Relaxed crystal structures

AgNiF3 (Pm-3m), relaxed in PBE+U:
{"group": "Pm-3m", "cell": {"a": 4.035}, "sites": [["Ag", "1b", 0.5, 0.5, 0.5], ["Ni", "1a", 0, 0, 0], ["F", "3d", 0.5, 0, 0]]}

NaNiGaF6 (R3), relaxed in r2SCAN+U:
{"group": "R3", "cell": {"a": 5.36, "c": 13.208}, "sites": [["Na", "3a", 0, 0, 0.29], ["Ga", "3a", 0, 0, 0.0522], ["Ni", "3a", 0, 0, 0.552], ["F", "9b", 0.5892, 0.0116, 0.3045], ["F", "9b", 0.4175, 0.9859, 0.802]]}
